Relaxed structures: amorphous SiO2/HfO2 with an oxide layer of 50% Al and 50% Ce

Each slab has the added oxide between SiO2 below and HfO2 above. Learned potentials melted, quenched and relaxed it. DFT then relaxed only its middle, for up to 12 steps.

A slab (Al4Ce4Hf24O110Si24), relaxed in r2SCAN:
166
Lattice="10.5 0 0 0 10.5 0 0 0 29" pbc="T T F"
O 3.78 10.468 5.178
O 1.109 0.936 5.257
O 6.567 9.819 5.437
O 9.047 0.356 5.468
O 8.426 7.992 5.595
Si 2.573 0.771 5.938
Si 8.095 9.594 5.969
Si 10.237 1.318 6.092
O 10.096 2.97 6.102
O 6.473 6.124 6.094
Si 5.128 10.182 6.102
O 3.135 2.263 6.276
O 8.878 5.301 6.341
Si 7.968 6.648 6.451
O 5.051 3.951 6.622
O 5.435 1.147 6.784
O 4.681 8.892 6.988
Si 4.541 2.48 7.072
Si 9.962 4.317 7.064
Si 5.628 5.337 7.245
O 0.673 5.413 7.344
O 2.347 10.496 7.373
O 10.433 0.871 7.647
O 8.275 9.634 7.582
O 2.32 7.533 7.763
O 4.578 6.407 7.852
O 7.896 7.128 8.02
Si 3.906 7.888 8.001
Si 0.96 6.769 8.238
O 10.276 7.886 8.226
O 6.603 4.826 8.443
Si 1.273 0.52 8.478
O 9.624 3.639 8.511
Si 8.754 8.41 8.534
O 4.354 2.448 8.679
O 1.878 1.831 9.199
O 4.137 8.327 9.532
O 0.777 10.071 9.714
Si 3.194 2.556 9.79
O 1.194 6.218 9.774
Si 6.854 5.449 9.926
Si 9.277 3.898 10.043
O 8.836 9.011 10.036
O 2.785 4.107 10.085
O 6.396 6.994 10.127
O 8.452 5.279 10.238
O 8.414 2.641 10.547
Si 1.507 4.91 10.671
Si 5.123 7.83 10.73
O 0.199 3.967 10.795
Si 10.102 9.738 10.801
O 6.053 4.567 11.001
O 3.68 1.858 11.156
O 5.719 9.181 11.346
O 9.586 0.57 11.627
Si 8.363 1.648 11.805
O 4.419 6.918 11.85
O 7.002 0.825 11.867
O 0.114 8.787 12.002
O 1.834 5.207 12.246
Si 6.109 10.16 12.544
Si 4.134 1.855 12.71
Ce 5.19 5.136 12.825
O 4.742 0.39 13.082
O 5.148 3.022 13.116
O 8.458 2.537 13.159
O 9.919 4.679 13.426
O 2.832 2.18 13.632
Si 0.918 5.21 13.588
O 6.907 9.35 13.701
Si 8.638 3.903 14.046
O 7.375 4.953 14.079
O 0.905 6.733 14.131
Ce 10.383 8.946 14.119
O 1.693 4.315 14.745
O 4.783 5.731 14.875
Si 2.328 2.805 15.046
O 1.694 9.254 15.137
O 8.864 3.329 15.547
O 6.299 0.872 15.602
O 1.389 1.655 15.618
O 9.413 7.994 15.623
Ce 2.275 6.901 15.932
Ce 6.95 9.285 15.886
O 8.761 0.438 15.978
Al 7.68 2.01 15.958
O 6.245 3.263 15.957
Hf 6.377 5.281 15.964
O 3.559 3.118 16.12
Al 4.958 1.9 16.166
Al 2.031 0.137 16.252
O 7.172 7.213 16.297
O 3.915 7.898 16.464
O 3.775 0.464 16.564
O 7.903 5.257 17.544
Hf 9.108 7.098 17.51
O 0.856 10.232 17.549
O 0.97 7.643 17.595
O 7.98 2.127 17.747
O 10.402 5.424 17.727
O 5.327 5.425 17.834
O 2.847 5.682 17.759
Hf 9.438 0.471 17.904
O 5.256 2.02 17.949
O 0.025 2.268 17.922
O 8.592 9.071 17.949
O 5.755 9.183 17.961
Hf 9.232 3.812 18.189
Hf 3.889 3.806 18.285
Al 4.182 0.45 18.4
Hf 4.103 7.653 18.454
O 2.978 1.771 18.744
O 3.201 9.483 18.784
Hf 1.29 5.798 19.27
O 7.878 7.143 19.261
Hf 1.264 8.972 19.259
Hf 6.673 2.015 19.441
Hf 6.678 5.51 19.389
O 7.943 0.396 19.534
Hf 1.255 2.23 19.494
O 2.386 4.023 19.538
Hf 7.031 9.044 19.473
O 7.788 3.804 19.664
O 2.584 7.317 19.733
O 0.233 0.33 19.86
O 5.304 0.404 19.888
O 5.214 3.826 19.856
O 10.445 3.928 19.874
O 5.456 7.317 19.893
O 10.484 7.385 19.862
O 1.218 2.104 21.529
O 6.471 2.105 21.535
O 1.221 5.6 21.527
O 6.47 5.606 21.535
O 1.22 9.102 21.529
O 6.473 9.101 21.533
O 3.945 2.107 21.731
O 9.191 2.106 21.723
O 3.943 5.608 21.73
O 9.193 5.608 21.722
O 3.942 9.109 21.731
O 9.195 9.105 21.723
Hf 5.059 0.357 22.022
Hf 10.308 0.357 22.011
Hf 5.059 3.859 22.02
Hf 10.307 3.856 22.009
Hf 5.057 7.359 22.021
Hf 10.309 7.356 22.01
Hf 2.472 2.106 23.115
Hf 7.725 2.104 23.117
Hf 2.471 5.604 23.116
Hf 7.726 5.606 23.116
Hf 2.47 9.105 23.117
Hf 7.727 9.103 23.117
O 1.179 0.356 23.484
O 3.618 0.357 23.546
O 6.433 0.355 23.492
O 8.874 0.355 23.538
O 1.178 3.857 23.483
O 3.619 3.857 23.543
O 6.431 3.859 23.492
O 8.872 3.856 23.535
O 1.177 7.356 23.484
O 3.617 7.356 23.544
O 6.431 7.361 23.491
O 8.874 7.354 23.54

A slab (Al4Ce4Hf24O110Si24), relaxed in r2SCAN:
166
Lattice="10.5 0 0 0 10.5 0 0 0 29" pbc="T T F"
O 0.8 4.905 5.229
O 2.121 7.28 5.213
O 3.674 9.359 5.519
O 4.831 1.484 5.623
O 0.813 2.128 5.575
O 10.127 7.461 5.584
O 3.021 3.514 5.69
Si 0.868 6.426 5.797
O 6.137 9.443 5.854
Si 1.425 3.586 5.978
O 0.05 10.174 5.987
Si 4.831 10.38 6.097
Si 3.241 7.932 6.185
Si 4.372 2.923 6.378
O 5.405 4.219 6.363
O 4.287 6.705 6.37
Si 9.913 8.779 6.538
O 6.742 6.724 6.606
Si 0.687 0.964 6.724
Si 6.857 8.357 6.85
O 8.355 8.876 6.768
Si 5.452 5.758 6.976
O 1.055 6.288 7.416
O 2.126 0.716 7.467
O 1.073 3.748 7.553
O 2.691 8.242 7.703
O 4.603 10.493 7.689
O 10.264 1.556 7.948
O 4.023 2.496 7.922
O 0.096 8.623 8
Si 3.498 0.993 8.319
Si 1.317 7.613 8.306
O 6.269 8.581 8.336
O 5.309 5.519 8.583
Si 0.381 2.865 8.707
O 9.439 3.499 9.18
O 6.712 3.685 9.721
O 1.467 7.263 9.837
Si 6.942 8.655 9.825
O 3.468 0.84 9.899
O 7.688 10.102 9.916
O 1.341 2.832 9.978
Si 5.563 4.809 10.004
O 8.006 7.44 10.207
Si 8.243 3.455 10.254
O 4.204 4.69 10.868
O 8.242 2.01 11.028
O 5.777 8.61 10.988
O 8.586 4.805 11.125
O 6.269 5.865 11.095
Si 7.987 0.427 11.29
Si 7.858 6.24 11.33
Si 1.636 7.799 11.341
Si 3.911 1.27 11.395
O 1.143 9.349 11.366
Si 1.314 2.714 11.598
O 5.218 2.132 11.703
O 3.161 7.623 11.825
O 0.37 1.462 11.948
O 2.754 2.196 12.027
O 9.208 10.163 12.048
O 0.703 6.793 12.22
O 4.134 10.361 12.2
O 6.777 0.093 12.301
O 0.825 4.063 12.346
Si 5.538 9.556 12.312
Si 0.291 10.386 12.266
Ce 4.374 6.076 12.581
O 8.097 6.678 12.839
Si 1.024 5.48 13.161
Al 5.244 2.419 13.424
O 5.541 4.165 13.611
O 2.583 5.519 13.61
O 5.571 8.713 13.703
O 0.669 10.108 13.812
Al 9.045 6.746 14.288
O 6.479 1.636 14.38
O 3.814 2.209 14.431
O 10.459 5.72 14.369
O 8.735 8.493 14.678
O 5.653 6.35 14.781
Si 5.821 4.762 15.094
O 9.101 2.03 15.438
Ce 9.769 10.264 15.358
Ce 6.613 8.179 15.561
O 7.133 4.077 15.784
O 8.125 6.444 15.795
Hf 7.11 1.951 16.09
O 1.449 3.59 16.061
O 4.581 4.454 16.13
Hf 3.38 2.746 16.178
Al 10.472 2.683 16.281
O 0.68 1.035 16.538
O 7.862 10.431 16.517
O 5.142 1.656 16.832
O 6.246 6.665 17.533
O 9.759 3.743 17.607
Hf 8.035 5.511 17.552
Ce 1.26 5.374 17.694
O 9.917 6.442 17.733
O 3.074 6.636 17.743
O 5.905 9.175 17.654
O 2.845 1.443 17.837
O 9.989 9.277 17.8
O 3.102 4.031 18.007
O 2.877 9.473 18.045
Hf 4.597 0.196 18.222
O 6.468 4.225 18.176
Hf 4.695 5.371 18.209
Al 8.322 10.482 18.323
Hf 1.121 0.184 18.376
O 7.05 1.257 18.533
O 9.63 1.094 18.718
O 8.06 6.787 19.293
Hf 9.901 7.874 19.305
Hf 6.339 8.006 19.321
Hf 2.917 7.963 19.404
Hf 2.93 2.72 19.525
Hf 6.355 2.806 19.541
Hf 9.998 2.858 19.514
O 1.188 6.858 19.464
O 4.636 1.577 19.703
O 4.702 6.821 19.667
O 8.081 9.344 19.718
O 1.252 1.599 19.797
O 1.133 4.114 19.793
O 4.641 4.117 19.949
O 1.095 9.3 19.94
O 4.706 9.369 19.929
O 8.216 3.728 19.968
O 2.911 2.903 21.572
O 6.408 2.904 21.574
O 9.91 2.899 21.576
O 9.909 8.148 21.587
O 2.91 8.151 21.588
O 6.409 8.152 21.588
O 2.911 0.177 21.776
O 6.413 0.177 21.778
O 9.911 0.172 21.781
O 2.91 5.429 21.773
O 6.416 5.429 21.778
O 9.913 5.427 21.774
Hf 1.161 4.314 22.058
Hf 4.662 4.317 22.058
Hf 8.163 4.315 22.062
Hf 1.162 9.562 22.072
Hf 4.661 9.564 22.072
Hf 8.16 9.562 22.074
Hf 9.912 1.648 23.16
Hf 2.912 1.653 23.158
Hf 6.412 1.653 23.159
Hf 2.912 6.896 23.168
Hf 6.413 6.898 23.169
Hf 9.913 6.895 23.168
O 1.164 2.943 23.529
O 4.658 2.945 23.529
O 8.157 2.942 23.531
O 1.162 8.19 23.544
O 4.66 8.19 23.544
O 8.157 8.189 23.545
O 1.162 0.505 23.59
O 4.662 0.506 23.588
O 8.162 0.503 23.593
O 1.161 5.749 23.589
O 4.661 5.75 23.587
O 8.167 5.748 23.592

A slab (Al4Ce4Hf24O110Si24), relaxed in r2SCAN:
166
Lattice="10.5 0 0 0 10.5 0 0 0 29" pbc="T T F"
O 8.537 1.519 5.246
O 7.318 6.586 5.348
O 7.627 9.33 5.282
O 8.149 4.062 5.521
O 9.685 7.836 5.478
O 0.241 3.421 5.589
O 1.026 5.926 5.752
Si 9.214 2.897 5.905
O 5.529 4.662 5.893
Si 8.112 7.9 5.912
Si 7.677 0.293 5.977
O 2.837 4.144 6.14
Si 7.079 5.138 6.083
Si 0.442 7.311 6.331
O 6.146 0.677 6.41
Si 1.261 4.443 6.39
O 1.574 8.473 6.597
Si 4.309 4.074 6.819
O 4.557 2.524 7.131
O 8.451 0.153 7.395
O 9.367 2.627 7.503
O 7.882 7.853 7.533
Si 5.653 1.527 7.73
O 7.405 5.312 7.674
O 10.353 6.924 7.782
O 3.285 7.091 7.894
O 0.984 4.418 8.01
Si 2.449 8.462 7.98
Si 8.473 1.536 8.263
O 7.002 2.208 8.333
O 4.376 4.827 8.253
O 3.362 9.729 8.328
Si 7.291 6.694 8.523
O 5.745 7.101 8.671
Si 4.351 6.326 8.829
O 5.21 0.688 9.032
O 1.404 8.557 9.191
Si 10.016 6.751 9.402
O 9.03 1.006 9.642
Si 0.997 4.205 9.615
O 8.405 6.464 9.661
Si 3.933 10.467 9.672
O 0.581 5.724 10.056
O 10.28 3.296 10.158
O 2.399 3.629 10.204
O 3.799 6.608 10.344
O 3.04 1.075 10.453
O 10.059 7.906 10.616
Si 0.89 8.828 10.674
O 4.249 9.226 10.694
Si 9.392 0.438 11.083
O 0.412 10.297 11.075
Si 3.011 2.516 11.292
Si 3.564 7.892 11.325
O 8.003 3.887 11.417
Si 9.534 3.264 11.612
O 8.395 9.778 11.577
O 2.008 8.244 11.674
O 4.548 2.779 11.812
O 6.123 5.937 12.023
O 9.389 1.708 12.057
Si 7.436 5.014 12.438
O 2.1 2.568 12.594
O 10.318 4.068 12.716
O 8.576 6.086 12.777
O 4.128 7.53 12.788
Ce 8.698 8.145 12.906
O 6.517 0.698 13.235
Hf 5.751 2.531 13.35
Si 5.492 6.784 13.289
Al 1.248 3.712 13.615
O 6.821 4.203 13.695
O 6.563 7.953 13.675
O 2.134 5.243 13.887
Si 7.653 0.63 14.406
O 8.604 9.787 14.432
O 8.271 2.107 14.502
O 5.024 6.012 14.624
O 9.67 7.466 14.959
O 4.911 2.747 15.074
Ce 2.733 6.632 15.172
O 0.855 3.27 15.262
O 8.865 4.745 15.623
O 3.689 0.187 15.831
O 6.763 0.401 15.775
O 1.565 8.712 15.893
O 10.229 0.761 15.979
Si 9.071 6.303 15.982
Ce 6.257 8.641 15.991
Hf 9.433 2.631 16.145
Ce 6.462 4.664 16.247
O 7.479 6.756 16.192
O 4.102 7.985 16.175
Hf 10.127 9.352 16.193
Al 4.165 1.735 16.331
Al 3.047 9.354 16.686
O 7.353 2.938 16.803
Al 1.649 3.685 16.797
O 2.477 5.261 16.937
O 2.877 2.524 17.206
O 8.217 9.3 17.242
O 10.001 6.479 17.281
O 5.544 9.68 17.613
Hf 6.968 1.019 17.737
O 0.124 3.491 17.657
O 5.139 1.905 17.862
O 5.158 5.578 17.853
O 8.938 1.639 18.048
O 0.064 9.236 18.194
O 2.947 9.237 18.475
O 7.858 5.364 18.718
Hf 3.021 5.51 18.982
Hf 3.536 2.292 19.228
Hf 10.007 5.771 19.171
Hf 8.536 9.188 19.237
O 1.695 1.09 19.314
Hf 10.446 2.245 19.349
O 2.039 3.768 19.323
O 1.423 6.544 19.251
O 6.798 7.9 19.343
O 7.017 0.004 19.483
Hf 6.222 5.968 19.521
Hf 5.111 9.22 19.475
Hf 1.316 9.654 19.603
O 4.443 4.077 19.915
O 4.33 7.275 19.919
O 9.802 0.269 20.04
O 4.231 0.483 20.02
O 9.682 3.94 20.049
O 9.415 7.496 20.009
O 0.428 2.197 21.623
O 5.675 2.202 21.602
O 0.426 5.702 21.625
O 5.673 5.706 21.604
O 0.427 9.204 21.624
O 5.673 9.213 21.6
O 3.146 2.204 21.806
O 8.4 2.199 21.81
O 3.144 5.706 21.802
O 8.401 5.703 21.813
O 3.144 9.205 21.804
O 8.4 9.202 21.808
Hf 4.263 0.455 22.085
Hf 9.518 0.451 22.105
Hf 4.262 3.955 22.085
Hf 9.515 3.95 22.107
Hf 4.261 7.457 22.083
Hf 9.516 7.453 22.107
Hf 1.682 2.201 23.204
Hf 6.923 2.2 23.191
Hf 1.682 5.703 23.205
Hf 6.923 5.703 23.192
Hf 1.682 9.203 23.205
Hf 6.924 9.204 23.189
O 8.073 0.45 23.623
O 0.387 0.455 23.582
O 2.831 0.452 23.622
O 5.631 0.459 23.561
O 0.385 3.952 23.581
O 2.83 3.955 23.62
O 5.63 3.957 23.559
O 8.069 3.95 23.623
O 0.387 7.454 23.582
O 2.831 7.453 23.621
O 5.631 7.462 23.554
O 8.071 7.454 23.625

A slab (Al4Ce4Hf24O110Si24), relaxed in r2SCAN:
166
Lattice="10.5 0 0 0 10.5 0 0 0 29" pbc="T T F"
O 8.168 8.371 5.349
O 0.289 7.352 5.35
O 7.539 0.433 5.508
O 5.524 9.154 5.48
O 8.546 5.795 5.558
O 2.95 8.216 5.555
O 7.878 3.098 5.884
Si 9.219 7.242 5.883
Si 7.068 9.426 5.95
O 3.415 0.221 6.211
Si 4.06 9.236 6.21
O 9.895 1.526 6.277
O 10.325 4.081 6.255
Si 1.636 7.568 6.277
Si 8.265 1.59 6.386
O 1.94 2.366 6.404
Si 8.732 4.411 6.377
Si 0.412 2.685 6.82
O 2.099 6.208 7.049
Si 2.875 1.327 7.254
O 9.375 7.399 7.5
O 1.203 8.597 7.466
O 7.112 9.356 7.582
O 4.313 8.902 7.761
O 4.19 2.051 7.9
O 8.316 4.594 7.921
O 7.849 1.303 7.964
O 6.354 6.766 8.111
O 9.588 9.929 8.214
Si 10.303 8.498 8.264
O 1.874 0.763 8.444
O 0.317 2.795 8.449
O 5.764 4.244 8.45
O 3.12 4.274 8.475
Si 2.657 5.803 8.524
Si 8.041 10.284 8.55
Si 6.972 5.291 8.626
Si 5.118 7.743 8.669
Si 4.426 3.384 8.803
O 3.954 6.67 8.98
Si 1.028 1.759 9.471
O 1.365 5.844 9.52
O 10.484 8.023 9.797
O 5.507 8.435 10.073
O 7.365 5.424 10.167
O 7.99 10.309 10.166
O 10.446 0.947 10.352
O 4.525 3.025 10.376
O 1.991 2.578 10.487
Si 0.615 6.77 10.604
Si 9.223 0.257 11.172
Si 3.222 3.272 11.299
O 3.12 4.895 11.517
O 1.877 7.335 11.534
O 10.059 6.151 11.667
Si 5.615 8.226 11.697
Hf 7.911 5.769 11.981
O 9.775 9.499 12.018
O 7.023 7.552 12.072
Si 3.048 6.347 12.24
O 4.399 7.2 12.167
O 8.607 1.273 12.268
O 5.41 9.686 12.41
O 8.814 3.877 12.456
O 3.443 2.45 12.7
O 1.124 3.45 12.909
O 1.424 0.761 13.089
Ce 1.041 9.196 13.132
O 6.547 4.919 13.245
Si 8.522 2.526 13.276
Si 2 2.206 13.477
O 2.39 6.133 13.718
Ce 0.07 4.918 13.912
Ce 5.744 0.313 14.181
O 7.202 2.154 14.209
O 8.624 5.99 14.169
O 2.764 8.815 14.416
O 9.584 2.737 14.551
Si 7.13 5.408 14.662
O 0.052 8.565 14.907
O 2.161 2.373 15.051
O 6.069 9.119 15.064
O 6.131 6.563 15.171
Ce 2.627 7.259 15.698
O 8.366 0.204 15.784
O 7.447 4.388 15.916
O 0.891 5.496 15.875
Al 9.245 9.124 15.902
O 4.332 0.704 16.058
Hf 8.329 2.323 16.158
Si 6.238 7.826 16.211
Al 3.032 1.852 16.397
O 7.842 8.273 16.466
O 4.537 8.083 16.588
O 6.788 1.719 17.432
O 3.211 3.192 17.521
O 9.356 3.807 17.5
O 2.224 0.74 17.633
O 2.243 8.719 17.582
O 9.893 9.328 17.65
O 9.428 1.349 17.664
O 6.359 6.803 17.651
Hf 4.07 9.882 17.709
Hf 0.563 5.044 17.82
O 2.671 5.824 17.823
O 9.482 6.323 17.803
Hf 7.637 5.087 18.025
O 6.037 9.544 17.999
Hf 7.889 10.348 17.978
O 5.756 4.242 18.105
Al 0.951 9.995 18.372
Al 4.067 4.683 18.508
O 0.885 3.418 19.082
Hf 6.005 2.483 19.219
O 4.332 0.901 19.324
Hf 2.565 2.166 19.252
Hf 9.543 2.441 19.271
Hf 2.565 7.386 19.269
Hf 9.596 7.671 19.287
Hf 6.092 7.821 19.341
O 4.155 8.653 19.416
O 7.932 8.804 19.428
O 7.798 3.555 19.455
O 0.776 6.126 19.629
O 0.867 8.668 19.617
O 0.765 0.844 19.669
O 7.797 0.976 19.707
O 4.313 6.115 19.684
O 7.73 6.258 19.735
O 4.123 3.414 19.799
O 2.529 7.272 21.347
O 6.036 7.269 21.349
O 9.539 7.269 21.349
O 2.537 2.024 21.353
O 6.033 2.021 21.351
O 9.537 2.018 21.351
O 2.535 4.745 21.542
O 6.037 4.744 21.543
O 9.536 4.741 21.538
O 2.536 9.998 21.544
O 6.036 9.994 21.541
O 9.536 9.993 21.54
Hf 0.787 0.614 21.834
Hf 4.287 0.614 21.835
Hf 7.787 0.611 21.833
Hf 0.785 5.863 21.831
Hf 4.285 5.861 21.83
Hf 7.787 5.861 21.831
Hf 2.535 3.278 22.935
Hf 6.035 3.276 22.934
Hf 9.536 3.277 22.933
Hf 2.534 8.526 22.931
Hf 6.035 8.526 22.931
Hf 9.536 8.525 22.932
O 0.786 1.986 23.306
O 4.287 1.987 23.308
O 7.785 1.985 23.303
O 0.785 7.235 23.305
O 4.282 7.236 23.298
O 7.787 7.235 23.301
O 0.783 4.428 23.36
O 4.285 4.428 23.36
O 7.787 4.427 23.361
O 0.784 9.677 23.361
O 4.286 9.676 23.36
O 7.785 9.676 23.36

A slab (Al4Ce4Hf24O110Si24), relaxed in r2SCAN:
166
Lattice="10.5 0 0 0 10.5 0 0 0 29" pbc="T T F"
O 8.62 4.161 5.25
O 5.714 4.137 5.443
O 0.747 5.16 5.408
O 2.702 7.331 5.536
O 5.277 7.773 5.722
O 3.892 2.138 5.87
Si 7.195 4.681 5.921
O 7.341 6.293 5.86
O 3.81 9.864 6.048
Si 10.064 4.243 6.07
Si 2.022 5.938 6.125
O 3.202 4.806 6.159
Si 4.367 3.67 6.293
Si 3.845 8.242 6.29
O 0.061 2.708 6.419
O 7.486 8.92 6.508
Si 6.628 7.547 6.576
O 9.301 0.423 6.689
Si 3.911 0.792 6.828
Si 8.727 9.537 7.34
O 9.757 8.275 7.422
Si 9.943 1.676 7.543
O 7.202 4.192 7.459
O 9.688 4.899 7.521
O 1.394 6.51 7.508
O 2.667 0.768 7.839
O 5.21 1.019 7.824
O 4.679 3.568 7.883
O 3.847 7.892 7.894
O 6.277 7.185 8.143
Si 0.535 7.675 8.228
Si 8.517 4.153 8.379
O 8.979 2.593 8.495
O 1.433 8.998 8.472
O 0.371 0.977 8.675
Si 5.148 2.332 8.811
O 8.257 10.079 8.79
Si 1.675 0.043 8.876
Si 4.896 7.31 9.001
O 10.435 6.78 9.417
O 8.401 5.061 9.714
O 6.37 2.686 9.892
O 3.945 6.353 9.922
O 4.129 1.775 9.98
O 5.386 8.488 10.049
O 2.104 0.195 10.403
Si 9.75 5.705 10.41
Si 8.649 9.947 10.353
O 10.053 9.113 10.486
O 0.101 4.42 10.833
O 8.895 0.945 10.89
Si 2.999 1.381 11.044
O 1.678 7.554 11.192
O 7.536 9.127 11.156
Si 3.154 6.839 11.308
O 2.278 2.797 11.358
Si 0.142 7.997 11.517
Si 6.412 2.804 11.579
Si 6.072 8.458 11.552
Ce 9.826 2.621 11.732
O 9.63 6.711 11.697
O 6.372 6.913 12.013
O 4.019 8.019 12.012
O 7.712 3.624 12.107
O 5.105 3.684 12.064
O 3.039 5.539 12.222
Al 3.338 3.866 12.282
O 6.457 1.399 12.44
O 3.232 0.792 12.554
O 0.176 8.8 12.941
O 5.868 9.471 12.928
O 0.442 2.001 13.284
O 8.534 10.441 13.441
Si 6.89 0.201 13.47
Ce 6.189 5.514 13.548
Al 2.099 1.68 13.716
Ce 3.368 9.153 13.783
O 3.035 3.182 13.9
Si 9.411 9.129 13.921
O 8.262 7.976 13.987
O 4.588 6.846 14.473
O 2.107 0.483 14.961
O 6.659 0.45 15.07
O 5.498 4.197 15.155
O 2.151 7.54 15.189
Al 3.851 3.631 15.409
O 7.355 5.773 15.439
O 10.052 9.091 15.421
O 4.041 9.521 15.512
Si 3.491 6.657 15.672
O 3.012 5.091 15.904
Ce 7.985 7.733 16.094
Al 0.758 7.836 16.307
O 3.743 2.234 16.416
O 9.838 6.674 16.448
Hf 3.052 0.482 16.736
Hf 6.761 0.872 17.074
Hf 6.724 4.735 17.078
O 4.053 6.997 17.137
O 6.376 2.737 17.202
O 5.049 10.3 17.485
O 1.425 6.634 17.642
O 1.139 9.112 17.55
O 1.35 1.189 17.696
O 8.633 1.331 17.691
O 8.616 4.148 17.676
O 8.444 9.241 17.735
O 1.412 4.07 18
O 4.956 4.607 18.059
Hf 10.275 5.329 18.08
O 7.448 6.659 18.054
Hf 10.184 0.057 18.178
Hf 3.094 5.441 18.216
O 3.565 1.399 19.121
O 6.294 1.226 19.28
Hf 1.595 2.501 19.282
Hf 8.542 2.756 19.288
Hf 5.042 2.917 19.275
Hf 1.513 7.938 19.348
O 10.044 6.794 19.394
Hf 8.317 7.999 19.367
Hf 4.894 10.148 19.427
O 10.258 1.494 19.607
O 2.849 6.573 19.748
O 6.818 3.839 19.8
O 3.202 3.854 19.798
O 10.084 4.014 19.787
O 6.627 9.109 19.84
O 3.065 9.322 19.78
O 10.117 9.282 19.786
O 1.405 2.746 21.465
O 8.412 2.746 21.465
O 4.903 2.751 21.463
O 1.408 7.995 21.473
O 4.907 8 21.47
O 8.416 7.995 21.474
O 1.404 0.023 21.668
O 4.905 0.025 21.662
O 8.408 0.022 21.667
O 1.407 5.274 21.666
O 4.908 5.278 21.658
O 8.409 5.275 21.662
Hf 3.157 4.163 21.946
Hf 6.657 4.165 21.946
Hf 10.158 4.161 21.951
Hf 3.154 9.412 21.955
Hf 6.656 9.413 21.954
Hf 10.158 9.41 21.959
Hf 4.905 1.501 23.047
Hf 1.405 1.501 23.053
Hf 8.406 1.498 23.051
Hf 1.408 6.746 23.057
Hf 4.909 6.748 23.052
Hf 8.411 6.745 23.056
O 3.154 2.796 23.421
O 6.654 2.795 23.417
O 10.155 2.794 23.426
O 3.156 8.044 23.429
O 6.659 8.043 23.426
O 10.161 8.042 23.436
O 3.156 0.355 23.477
O 6.654 0.355 23.475
O 10.154 0.353 23.481
O 3.161 5.601 23.474
O 6.658 5.601 23.474
O 10.157 5.6 23.479
